Relaxed point defects in AsV3Ag4Hg4O16 (Cmc21)

Each is one defect in a periodic cell, named by the atoms that it adds and removes. Nearby atoms may have rearranged, and its site needn't be the most stable one. Unless it was free, the lattice is the bulk crystal's, which may come from another functional.

Hg in place of one V atom (Ag16As4Hg17O64V11, charge -3), loosely relaxed in r2SCAN:
112
Lattice="0 -10.8988 0 7.1633 -5.4494 10.1892 -7.1633 -5.4494 10.1892" pbc="T T T"
O 0.07 -4.827 1.136
Hg -0.462 -6.834 1.358
O 0.026 -10.747 1.634
As 0.012 -1.512 1.874
Ag 0.118 -9.228 3.307
Ag 0.013 -4.444 3.52
O -0.005 -1.975 3.545
O -2.249 -10.429 3.818
O 2.272 -10.483 3.896
O -2.221 -4.851 3.901
O 2.239 -4.834 3.927
O -0.04 -7.045 3.961
Hg -1.754 -12.224 5.027
Hg 1.807 -12.276 5.064
Hg -1.741 -6.903 5.215
Hg 1.722 -6.9 5.16
O -1.385 -14.108 6.261
O 1.433 -14.098 6.289
O 1.421 -8.89 6.445
O -1.439 -8.925 6.453
Ag -3.534 -4.084 6.526
O -3.53 -11.9 6.55
O 3.631 -11.903 6.624
O 0.021 -11.28 6.613
Ag -3.671 -9.522 6.574
Ag 3.648 -9.543 6.576
O -3.421 -6.507 6.603
O 3.418 -6.528 6.568
Ag 3.574 -4.101 6.568
O 0.017 -5.575 6.715
As 0.001 -9.617 7.002
V 0.012 -3.901 6.97
V -3.502 -12.187 8.29
V 3.571 -6.742 8.317
V 3.593 -12.192 8.356
V -3.557 -6.688 8.366
O 0 -14.519 8.747
O -3.341 -13.855 8.663
O 3.423 -13.862 8.721
O 0.009 -9.279 8.715
Ag -0.003 -6.84 8.731
Ag 0.036 -12.196 8.849
O 3.746 -8.385 8.833
O 4.977 -5.843 8.811
O -4.958 -11.556 8.946
O -2.152 -11.326 8.907
O -3.727 -8.335 8.877
O -4.934 -5.763 8.88
O 2.234 -11.332 8.957
O 2.181 -6.08 9.011
O -2.154 -6.029 9.043
O 5.041 -11.573 9.057
Hg -5.345 -9.563 10.145
Hg 5.426 -9.504 10.144
Hg 5.288 -15.199 10.225
Hg -5.302 -15.018 10.206
Hg -1.774 -14.877 10.219
Hg 1.737 -14.945 10.17
Hg -1.823 -9.559 10.2
Hg 1.834 -9.551 10.204
O 1.327 -12.92 11.267
O -1.422 -7.665 11.342
O 1.39 -7.656 11.302
O 5.746 -7.552 11.336
O -1.511 -12.875 11.361
O -5.737 -7.593 11.355
O -0.032 -16.133 11.54
O -5.605 -13.544 11.569
Ag 3.586 -12.294 11.725
Ag -3.904 -12.21 11.727
O -0.018 -10.559 11.698
O -3.514 -9.908 11.73
O 3.569 -9.914 11.697
Ag 3.578 -6.858 11.719
Ag -3.594 -6.831 11.732
O -3.243 -15.451 11.828
O 3.148 -15.5 11.787
O 5.305 -13.828 11.754
As -0.061 -12.245 11.979
V -0.013 -6.91 11.961
V 3.557 -9.601 13.444
V -3.471 -15.131 13.531
V 3.487 -15.103 13.471
V -3.523 -9.603 13.476
O 0.02 -18.052 13.7
Ag 0.041 -15.012 13.727
O -0.001 -12.634 13.654
Ag -0.001 -9.485 13.836
O 3.481 -13.438 13.926
O -3.472 -7.934 13.914
O 3.524 -7.932 13.888
O -3.536 -13.471 13.965
O -2.127 -10.396 14.142
O 2.145 -10.367 14.11
O -2.066 -15.801 14.296
O 2.135 -15.801 14.311
Hg -1.831 -12.237 15.217
Hg 1.836 -12.197 15.216
Hg -1.721 -17.698 15.319
Hg 1.768 -17.712 15.309
O -1.405 -19.594 16.393
O -1.426 -13.991 16.431
O 1.433 -13.974 16.412
O 1.427 -19.571 16.451
O 0.027 -11.069 16.648
O 0.022 -16.421 16.689
V 0.012 -14.729 17.038
As 0.003 -9.418 17.049
O -0.045 -20.059 18.724
O 0.028 -14.437 18.744
Ag 0.052 -17.65 18.826
Ag 0.047 -12.121 18.93

Hg in place of one V atom (Ag16As4Hg17O64V11, charge -2, atomic moments summing to 0.9 μB), relaxed in r2SCAN:
112
Lattice="0 -10.8988 0 7.1633 -5.4494 10.1892 -7.1633 -5.4494 10.1892" pbc="T T T"
O 0.011 -4.693 1.137
Hg -0.621 -6.623 1.287
O 0.063 -10.675 1.637
As 0.017 -1.457 1.892
Ag 0.101 -9.091 3.007
O -0.012 -1.925 3.547
Ag 0.019 -4.451 3.601
O -2.153 -10.374 3.807
O 2.269 -10.492 3.905
O -0.01 -7.211 3.935
O -2.172 -4.906 3.898
O 2.204 -4.866 3.926
Hg 1.797 -12.268 5.086
Hg -1.758 -12.169 5.076
Hg -1.73 -6.944 5.207
Hg 1.727 -6.931 5.168
O -1.389 -14.092 6.265
O 1.427 -14.104 6.281
O -1.443 -8.934 6.464
O 1.421 -8.907 6.459
O -3.557 -11.905 6.618
O 3.625 -11.921 6.631
O 0.008 -11.286 6.634
Ag 3.644 -9.551 6.569
Ag -3.674 -9.521 6.606
O -3.407 -6.501 6.614
O 3.414 -6.516 6.558
O -0.002 -5.594 6.622
Ag -3.523 -4.077 6.554
Ag 3.571 -4.083 6.57
V 0.005 -3.921 6.944
As -0.003 -9.619 7.024
V 3.569 -6.721 8.309
V -3.52 -12.197 8.355
V 3.593 -12.183 8.366
V -3.544 -6.674 8.376
O 0.004 -14.579 8.716
O -3.39 -13.872 8.741
O -0.001 -9.278 8.732
Ag 0.003 -6.848 8.701
O 3.458 -13.856 8.763
O 3.723 -8.372 8.823
O 4.973 -5.83 8.796
Ag 0.032 -12.244 8.858
O -3.719 -8.32 8.895
O -4.916 -5.745 8.883
O 5.031 -11.523 9.036
O -2.152 -11.361 8.961
O 2.22 -11.349 8.982
O 2.178 -6.062 9.007
O -4.958 -11.565 9.053
O -2.137 -6.024 9.059
Hg -5.361 -9.5 10.136
Hg 5.399 -9.372 10.092
Hg 5.288 -15.129 10.166
Hg -5.313 -14.991 10.202
Hg 1.745 -14.971 10.171
Hg -1.757 -14.909 10.227
Hg -1.82 -9.59 10.236
Hg 1.83 -9.581 10.225
O 1.302 -12.975 11.266
O 1.411 -7.688 11.31
O -5.744 -7.509 11.338
O 5.748 -7.41 11.315
O -1.531 -12.935 11.392
O -1.405 -7.692 11.352
O -0.007 -16.16 11.537
O -5.744 -13.55 11.624
O 5.364 -13.745 11.706
O -0.028 -10.612 11.697
O -3.569 -9.957 11.723
O 3.615 -9.89 11.714
Ag -3.567 -6.856 11.731
O 3.241 -15.46 11.779
O -3.323 -15.437 11.809
Ag -3.961 -12.27 11.798
Ag 3.509 -12.28 11.754
Ag 3.554 -6.86 11.772
As -0.079 -12.295 11.993
V 0.007 -6.938 11.964
V -3.476 -15.157 13.525
V 3.542 -15.099 13.472
V -3.554 -9.637 13.467
V 3.607 -9.617 13.461
O 0.041 -18.077 13.701
Ag 0.079 -15.049 13.736
O 0.007 -12.67 13.668
Ag 0.001 -9.523 13.83
O 3.507 -13.432 13.924
O -3.496 -7.968 13.898
O 3.592 -7.953 13.935
O -3.546 -13.492 13.958
O -2.153 -10.426 14.118
O 2.182 -10.376 14.1
O -2.058 -15.839 14.249
O 2.202 -15.837 14.286
Hg -1.829 -12.253 15.211
Hg 1.846 -12.193 15.224
Hg -1.732 -17.719 15.3
Hg 1.794 -17.729 15.3
O -1.399 -19.611 16.369
O 1.438 -19.584 16.434
O -1.431 -14.014 16.413
O 1.437 -13.991 16.383
O 0.033 -16.43 16.679
O 0.033 -11.073 16.651
V 0.016 -14.739 17.02
As 0.012 -9.417 17.036
O -0.029 -20.032 18.713
O 0.041 -14.43 18.723
Ag 0.049 -17.626 18.796
Ag 0.065 -12.108 18.915

Hg in place of one As atom (Ag16As3Hg17O64V12, charge -3), loosely relaxed in r2SCAN:
112
Lattice="0 -10.8988 0 7.1633 -5.4494 10.1892 -7.1633 -5.4494 10.1892" pbc="T T T"
O -0.058 -10.234 1.186
Hg -0.642 -1.288 1.368
O 0.063 -5.341 1.639
V -0.013 -7.01 1.853
Ag 0.183 -3.725 3.17
Ag -0.012 -9.88 3.579
O 0.004 -7.448 3.596
O -2.253 -10.372 3.781
O 2.21 -10.362 3.821
O -2.265 -4.916 3.869
O -0.064 -12.525 4.003
O 2.256 -4.979 3.982
Hg -1.675 -6.821 5.005
Hg 1.757 -6.873 5.095
Hg 1.73 -12.358 5.165
Hg -1.722 -12.331 5.27
O -1.331 -8.796 6.28
O 1.471 -8.767 6.353
O -1.373 -14.387 6.544
O 1.432 -14.347 6.481
O 3.484 -11.977 6.523
Ag -3.537 -9.494 6.535
O -3.351 -6.444 6.525
Ag -3.583 -4.047 6.543
O -3.415 -11.943 6.585
Ag 3.669 -9.542 6.556
O 3.573 -6.499 6.622
O 0.065 -5.869 6.581
Ag 3.635 -4.133 6.585
O 0.087 -11.139 6.806
As 0.055 -9.46 6.99
V 0.051 -4.212 7.097
V 3.643 -12.176 8.282
V -3.415 -6.681 8.271
V -3.52 -12.094 8.366
V 3.61 -6.793 8.36
O 0.026 -9.086 8.696
O -3.317 -8.345 8.688
O 3.71 -13.825 8.807
Ag 0.068 -12.369 8.769
O 5.075 -11.324 8.797
O 3.53 -8.468 8.751
O -4.9 -6.004 8.826
O 0.087 -14.739 8.877
O -3.642 -13.72 8.889
O -4.907 -11.173 8.888
Ag 0.037 -6.723 8.878
O -2.097 -5.831 8.949
O 2.282 -11.452 8.955
O -2.111 -11.405 9.005
O 5.055 -6.105 9.012
O 2.25 -6.004 9.015
Hg 5.375 -14.916 10.077
Hg -5.359 -15.125 10.195
Hg -1.78 -14.892 10.242
Hg 5.321 -9.758 10.22
Hg -5.323 -9.508 10.159
Hg 1.766 -9.519 10.154
Hg -1.833 -9.45 10.221
Hg 1.792 -15.013 10.279
O -5.793 -13.091 11.224
O 1.285 -12.92 11.216
O 5.677 -12.965 11.307
O 1.251 -7.544 11.275
O -1.523 -12.971 11.427
O -5.718 -7.966 11.411
O -1.56 -7.487 11.377
O 3.478 -15.375 11.637
O -0.106 -10.573 11.633
O -0.07 -16.025 11.694
O -3.506 -15.342 11.68
Ag -3.761 -12.257 11.733
Ag 3.54 -12.332 11.684
Ag 3.482 -6.902 11.687
Ag -3.877 -6.823 11.685
O 3.168 -10.064 11.789
O 5.314 -8.398 11.769
O -3.357 -9.99 11.861
As -0.081 -12.25 11.968
V -0.115 -6.824 12.014
V -3.559 -15.067 13.436
V 3.525 -15.07 13.402
V 3.476 -9.643 13.473
O 0.026 -12.572 13.649
V -3.499 -9.663 13.565
O -0.035 -18.089 13.738
Ag -0.03 -14.947 13.83
Ag 0.049 -9.504 13.808
O -3.595 -13.403 13.912
O 3.572 -13.408 13.86
O 3.399 -7.971 13.893
O -3.539 -7.988 13.965
O -2.166 -15.83 14.121
O 2.12 -15.802 14.11
O 2.127 -10.378 14.31
O -2.071 -10.335 14.301
Hg -1.797 -17.703 15.24
Hg 1.803 -17.661 15.243
Hg -1.796 -12.237 15.254
Hg 1.849 -12.249 15.301
O -1.381 -14.095 16.28
O 1.492 -14.046 16.43
O -1.395 -19.466 16.543
O 1.459 -19.465 16.492
O 0.056 -16.497 16.586
O 0.031 -10.972 16.711
V 0.026 -14.82 16.984
As 0.041 -9.318 17.081
O -0.085 -14.587 18.673
O 0.077 -19.938 18.77
Ag 0.1 -12.246 18.839
Ag 0.127 -17.562 18.941

Hg in place of one As atom (Ag16As3Hg17O64V12, charge -2, atomic moments summing to 0.9 μB), loosely relaxed in r2SCAN:
112
Lattice="0 -10.8988 0 7.1633 -5.4494 10.1892 -7.1633 -5.4494 10.1892" pbc="T T T"
O -0.103 -10.12 1.123
Hg -0.696 -1.161 1.27
O 0.093 -5.245 1.683
V -0.015 -6.944 1.885
Ag 0.09 -3.625 2.993
Ag -0.014 -9.92 3.593
O -0.013 -7.433 3.589
O -2.205 -10.399 3.78
O 2.163 -10.38 3.833
O -2.167 -4.888 3.863
O -0.044 -12.656 3.963
O 2.232 -4.981 3.982
Hg 1.744 -6.862 5.105
Hg -1.692 -6.793 5.062
Hg -1.724 -12.369 5.245
Hg 1.75 -12.387 5.162
O -1.345 -8.784 6.279
O 1.468 -8.768 6.328
O -1.376 -14.375 6.549
O 1.431 -14.344 6.488
O 3.494 -11.979 6.531
O -3.4 -11.933 6.593
Ag -3.542 -9.484 6.56
Ag 3.664 -9.537 6.554
O -3.406 -6.451 6.604
O 3.568 -6.504 6.616
O 0.045 -5.867 6.586
Ag -3.582 -4.051 6.569
Ag 3.641 -4.135 6.582
O 0.075 -11.144 6.714
As 0.051 -9.466 6.961
V 0.047 -4.204 7.104
V 3.641 -12.168 8.284
V -3.464 -6.701 8.346
V -3.506 -12.08 8.37
V 3.599 -6.787 8.353
Ag 0.081 -12.373 8.731
O 0.034 -9.131 8.667
O 3.699 -13.823 8.814
O 5.072 -11.322 8.79
O 3.539 -8.467 8.761
O -3.386 -8.371 8.766
O 0.079 -14.75 8.878
O -3.624 -13.711 8.895
O 2.276 -11.443 8.949
O -4.885 -11.158 8.901
Ag 0.02 -6.756 8.857
O -2.086 -11.403 9.004
O 5.036 -6.08 8.99
O -4.935 -6.038 8.96
O 2.232 -6.013 9.015
O -2.127 -5.872 9.012
Hg 5.356 -14.811 10.027
Hg -5.362 -15.017 10.157
Hg 5.311 -9.71 10.161
Hg -5.331 -9.497 10.197
Hg -1.807 -9.485 10.226
Hg 1.776 -9.539 10.158
Hg 1.777 -15.045 10.301
Hg -1.79 -14.92 10.263
O -5.806 -13.023 11.243
O 1.299 -12.94 11.212
O 5.683 -12.859 11.323
O 1.254 -7.59 11.269
O -1.511 -12.995 11.422
O -1.563 -7.544 11.387
O -0.087 -10.598 11.634
O -5.768 -8.035 11.591
O -0.077 -16.073 11.685
O -3.561 -15.384 11.681
O 3.496 -15.364 11.658
Ag -3.737 -12.263 11.733
Ag 3.518 -12.338 11.702
O 5.358 -8.329 11.706
Ag -3.873 -6.88 11.733
Ag 3.46 -6.891 11.685
O 3.245 -10.035 11.795
O -3.397 -9.977 11.859
As -0.069 -12.275 11.967
V -0.113 -6.873 12.01
V -3.599 -15.091 13.434
V 3.566 -15.078 13.419
V 3.535 -9.648 13.484
V -3.518 -9.681 13.571
O -0.024 -18.123 13.732
O 0.037 -12.594 13.651
Ag -0.032 -14.978 13.824
Ag 0.063 -9.552 13.83
O -3.622 -13.426 13.895
O 3.616 -13.419 13.891
O 3.457 -7.975 13.897
O -3.547 -8.003 13.982
O -2.199 -15.841 14.118
O 2.154 -15.806 14.113
O -2.091 -10.367 14.293
O 2.188 -10.388 14.307
Hg -1.786 -17.7 15.227
Hg 1.821 -17.657 15.226
Hg -1.801 -12.266 15.245
Hg 1.864 -12.258 15.289
O -1.37 -14.101 16.299
O 1.492 -14.055 16.411
O -1.388 -19.467 16.51
O 1.477 -19.454 16.457
O 0.067 -16.495 16.599
O 0.057 -10.957 16.681
V 0.043 -14.822 17
As 0.056 -9.3 17.048
O 0.092 -19.909 18.733
O -0.03 -14.564 18.698
Ag 0.062 -12.206 18.776
Ag 0.144 -17.537 18.908

V in place of one O atom (Ag16As4Hg16O63V13, charge +1, atomic moments summing to 1.7 μB), loosely relaxed in r2SCAN:
112
Lattice="0 -10.8988 0 7.1633 -5.4494 10.1892 -7.1633 -5.4494 10.1892" pbc="T T T"
As -0.105 -1.407 0.857
O -0.358 -10.724 1.425
O 0.244 -5.269 1.847
V 0.086 -7.045 1.934
O 1.022 -2.549 2.447
O 0.077 -7.546 3.585
Ag -0.862 -3.3 3.638
Ag -0.101 -9.918 3.655
O 2.073 -10.539 3.949
O -2.287 -5.066 3.917
O -2.334 -10.31 3.966
O 2.066 -4.882 3.99
Hg -1.74 -6.81 5.082
Hg 1.7 -12.261 5.18
Hg -1.381 -12.003 5.222
Hg 1.751 -6.827 5.153
O -1.257 -3.293 6.123
O -1.335 -8.641 6.215
O 1.54 -14.073 6.328
O 1.481 -8.672 6.347
Ag -3.576 -9.602 6.382
O -3.578 -6.156 6.535
O 0.135 -5.658 6.506
Ag -3.443 -3.857 6.482
O -3.364 -11.954 6.577
O 3.655 -11.874 6.741
Ag 3.553 -9.55 6.741
O 3.554 -6.359 6.701
O 0.041 -10.974 6.836
Ag 3.666 -4.019 6.77
V 0.106 -3.981 6.904
As 0.036 -9.278 7.006
V -3.504 -6.604 8.212
V -3.492 -12.152 8.321
O -3.46 -8.316 8.329
V 3.596 -6.65 8.433
V 3.648 -12.081 8.467
O -0.013 -14.558 8.628
O -0.006 -8.9 8.674
O -3.424 -13.816 8.834
Ag 0.018 -12.226 8.827
O -4.963 -11.496 8.805
O 3.563 -8.321 8.839
Ag 0.066 -6.571 8.815
O 3.643 -13.756 8.926
O -2.115 -5.928 8.962
O -2.177 -11.285 9.083
O 2.225 -11.341 9.057
O 5.061 -11.301 9.119
O -4.911 -6.039 9.091
O 5.055 -5.96 9.068
O 2.232 -5.875 9.136
Hg -5.071 -9.23 9.814
Hg -5.242 -14.892 9.998
Hg -1.796 -14.989 10.22
Hg 1.714 -14.947 10.236
Hg 5.31 -14.881 10.168
Hg -1.887 -9.519 10.19
Hg 1.719 -9.539 10.215
Hg 5.308 -9.458 10.193
O -5.704 -13.148 11.336
O 1.323 -13.045 11.265
O -1.583 -7.765 11.344
O 1.283 -7.691 11.35
Ag -3.812 -6.933 11.255
O -1.504 -13.102 11.396
O 5.804 -13.011 11.386
O -0.155 -16.214 11.542
O 5.639 -7.775 11.531
O -3.7 -15.517 11.708
O 3.511 -15.335 11.723
Ag 3.568 -12.334 11.731
Ag -3.601 -12.199 11.738
O -0.096 -10.715 11.663
O 3.467 -9.992 11.73
Ag 3.455 -6.8 11.798
As -0.073 -12.383 11.996
V -0.149 -6.987 11.975
O -3.612 -9.724 12.215
V -5.528 -9.566 12.406
V -3.707 -15.181 13.441
V 3.446 -15.069 13.462
V 3.448 -9.739 13.461
O -0.11 -18.109 13.708
O -0.009 -12.747 13.666
Ag -0.106 -15.119 13.754
O -3.748 -13.497 13.825
Ag -0.061 -9.505 13.773
O 3.478 -8.072 13.846
O 3.441 -13.399 13.897
V -3.433 -9.689 13.977
O 2.037 -15.888 14.075
O -2.277 -15.85 14.079
O 2.011 -10.426 14.094
O -2.03 -10.586 14.373
O -3.364 -8.086 14.436
Hg 1.854 -17.721 15.247
Hg -1.829 -12.47 15.305
Hg 1.77 -12.25 15.27
Hg -1.681 -17.574 15.431
O -1.487 -14.224 16.389
O 1.391 -14.097 16.389
O 1.488 -19.475 16.527
O -1.355 -19.527 16.564
O 0.059 -16.565 16.654
O 0.109 -10.995 16.719
V -0.001 -14.88 17.021
As 0.08 -9.339 17.118
O -0.042 -14.592 18.724
Ag 0.016 -12.204 18.652
O 0.071 -20.007 18.834
Ag 0.031 -17.524 19.013

V in place of one O atom (Ag16As4Hg16O63V13, charge +3), loosely relaxed in r2SCAN:
112
Lattice="0 -10.8988 0 7.1633 -5.4494 10.1892 -7.1633 -5.4494 10.1892" pbc="T T T"
As -0.1 -1.342 0.834
O -0.365 -10.604 1.261
O 0.253 -5.184 1.764
V 0.075 -7.017 1.98
V 1.512 -4.14 2.33
O 0.914 -2.587 2.598
Ag 0.016 -9.706 3.438
Ag -0.957 -3.327 3.59
O 0.167 -7.342 3.671
O 2.078 -10.613 3.924
O -2.103 -10.5 3.889
O -2.257 -5.145 3.927
O 2.101 -4.659 4.024
Hg -1.77 -6.864 5.142
Hg 1.83 -12.193 5.229
Hg 1.758 -6.795 5.212
Hg -1.793 -12.039 5.289
O -1.309 -14.015 6.033
O 1.398 -8.812 6.193
O -1.426 -8.703 6.244
O 1.563 -13.959 6.291
Ag -3.666 -9.529 6.457
O 0.096 -5.506 6.458
O 3.452 -6.329 6.602
O -3.566 -6.171 6.601
O -3.622 -11.854 6.743
O -0.06 -11.092 6.651
Ag 3.519 -9.519 6.669
Ag 3.684 -3.974 6.665
Ag -3.451 -3.876 6.681
O 3.761 -11.855 6.751
V 0.081 -3.835 6.823
As -0.014 -9.403 6.915
V -3.564 -6.57 8.284
O -3.569 -8.293 8.445
V 3.504 -6.632 8.356
O -0.053 -14.486 8.52
V -3.591 -12.065 8.487
V 3.7 -12.086 8.471
O 0.018 -9.036 8.585
Ag -0.003 -6.679 8.664
Ag 0.019 -12.175 8.819
O 3.49 -8.298 8.771
O 3.702 -13.775 8.886
O -3.527 -13.747 8.92
O 4.966 -5.95 8.919
O 2.233 -11.394 9.027
O -5 -5.947 9.037
O -2.151 -5.924 9.04
O -4.964 -11.348 9.148
O -2.151 -11.284 9.112
O 2.135 -5.851 9.071
O 5.077 -11.3 9.186
Hg -5.316 -14.89 10.026
Hg -5.036 -8.957 10.012
Hg 5.268 -14.848 10.126
Hg 5.272 -9.38 10.125
Hg -1.781 -15.029 10.207
Hg 1.707 -15.003 10.217
Hg -1.818 -9.551 10.192
Hg 1.758 -9.598 10.174
O -1.449 -13.202 11.347
O 1.393 -13.18 11.298
O -1.529 -7.832 11.324
O 1.338 -7.76 11.292
O -5.768 -13.189 11.392
O 5.608 -7.661 11.433
O -0.096 -16.279 11.55
O 5.776 -13.006 11.559
O -0.021 -10.833 11.628
O -3.714 -15.476 11.748
Ag -3.562 -12.358 11.724
Ag -3.625 -6.889 11.693
O 3.581 -15.374 11.763
Ag 3.544 -12.364 11.819
O 3.526 -10.01 11.752
Ag 3.406 -6.84 11.788
V -0.081 -7.048 11.944
As -0.024 -12.493 11.981
O -3.723 -10.005 12.161
V -3.69 -15.186 13.475
V 3.597 -15.193 13.494
V 3.5 -9.783 13.479
O -0.038 -18.168 13.675
O -0.004 -12.836 13.653
Ag 0.002 -9.561 13.674
Ag 0.024 -15.198 13.772
O -3.761 -13.515 13.887
V -3.334 -9.678 13.853
O 3.589 -8.116 13.896
O 3.594 -13.548 13.969
O -3.181 -8.02 14.003
O 2.192 -15.984 14.124
O -2.234 -15.831 14.083
O 2.056 -10.474 14.11
O -1.973 -10.585 14.332
Hg 1.796 -17.781 15.278
Hg -1.802 -12.47 15.303
Hg 1.772 -12.247 15.272
Hg -1.618 -17.543 15.389
O 1.364 -14.063 16.343
O -1.373 -19.504 16.458
O 1.47 -19.53 16.511
O -1.49 -14.19 16.47
O 0.031 -10.995 16.708
O 0.068 -16.521 16.75
V 0.009 -14.832 17.084
As 0.026 -9.335 17.089
Ag -0.062 -12.117 18.673
O -0.009 -19.953 18.794
O 0.041 -14.491 18.786
Ag 0.08 -17.487 19.032

V in place of one O atom (Ag16As4Hg16O63V13, charge +5), loosely relaxed in r2SCAN:
112
Lattice="0 -10.8988 0 7.1633 -5.4494 10.1892 -7.1633 -5.4494 10.1892" pbc="T T T"
O 0.28 -10.576 1.3
As 0.374 -1.395 1.548
O -0.269 -5.38 1.901
V -0.014 -7.1 2.083
O 0.152 -12.603 3.226
Ag -0.529 -3.803 3.622
Ag -0.008 -9.78 3.652
O 0.103 -7.44 3.786
O -2.153 -10.58 3.873
O 2.195 -10.546 3.912
O 1.94 -4.515 3.948
O -2.269 -5.086 4.283
Hg -1.774 -12.312 5.08
Hg -1.794 -6.904 5.232
Hg 1.762 -6.72 5.167
Hg 1.74 -12.081 5.26
O 1.502 -13.89 6.304
O 1.329 -8.72 6.271
O -1.338 -14.027 6.353
Ag -3.635 -9.677 6.412
O -1.555 -8.647 6.413
O 3.635 -6.189 6.36
Ag 3.601 -9.417 6.548
O 0.154 -5.474 6.501
O -3.604 -12.029 6.645
O -0.161 -11.046 6.576
Ag -3.436 -4.143 6.578
O 3.727 -11.812 6.78
Ag 3.642 -3.806 6.81
As -0.075 -9.382 6.94
V 0.123 -3.83 6.946
O -3.764 -6.531 7.002
V 3.579 -6.517 8.165
V -3.752 -12.248 8.36
V 3.535 -12.003 8.517
O -0.065 -9.087 8.629
O 3.657 -8.179 8.61
V -3.383 -6.674 8.62
O 0.146 -14.5 8.712
Ag -0.113 -12.133 8.691
Ag 0.087 -6.747 8.654
O -5.224 -11.581 8.786
O 2.159 -5.833 8.783
O 4.917 -5.677 8.819
O -3.751 -13.967 8.879
O -1.996 -5.772 8.942
O 3.557 -13.651 8.964
O 2.04 -11.277 9.042
O -2.42 -11.433 9.098
O 4.88 -11.206 9.281
O -3.358 -8.264 9.515
O -4.718 -6.257 9.771
Hg -1.773 -14.558 9.958
Hg -6.647 -10.611 10.119
Hg -5.402 -14.845 10.165
Hg 1.86 -9.528 10.203
Hg 5.094 -9.177 10.18
Hg 5.388 -15.059 10.269
Hg 1.794 -14.996 10.293
Hg -1.588 -9.855 10.313
V -4.437 -7.752 10.912
O 6.069 -7.372 10.957
O -4.937 -9.431 11.248
O -1.052 -7.865 11.21
O -1.493 -12.931 11.39
O 1.792 -7.778 11.371
O 5.829 -13.368 11.539
O -5.683 -12.965 11.522
Ag -2.274 -16.935 11.592
O 1.353 -13.134 11.604
O 0.202 -16.333 11.671
O 3.517 -15.464 11.711
O -3.503 -15.156 11.844
Ag 3.648 -12.39 11.825
O 0.007 -10.675 11.862
O 3.736 -10.079 11.889
Ag 3.897 -6.93 11.91
Ag -3.66 -12.285 12.029
V 0.308 -7.115 11.999
As -0.054 -12.366 12.124
O -3.83 -7.717 12.572
V -4.185 -9.526 12.938
O -2.77 -10.409 13.022
V 3.583 -15.218 13.467
V -3.547 -15.146 13.602
V 3.542 -9.822 13.599
O 0.108 -7.401 13.706
Ag 0.066 -15.131 13.835
O -0.25 -12.71 13.814
O 3.64 -13.571 13.936
Ag -0.42 -9.709 13.916
O 3.559 -8.144 13.971
O 2.195 -15.954 14.139
O 2.073 -10.559 14.115
O -2.134 -15.983 14.165
O -3.607 -13.534 14.194
Hg 1.808 -12.345 15.22
Hg -1.824 -12.129 15.245
Hg 1.808 -17.862 15.271
Hg -1.632 -17.697 15.426
O -1.256 -8.929 16.061
O 1.493 -14.13 16.323
O -1.327 -14.172 16.42
O 1.548 -8.845 16.467
O 0.086 -16.573 16.628
O 0.058 -11.214 16.774
V 0.082 -14.874 17.024
As 0.096 -9.532 17
Ag -0.634 -17.847 18.476
O -0.071 -20.013 18.66
O 0.122 -14.549 18.761
Ag -0.213 -12.311 18.77
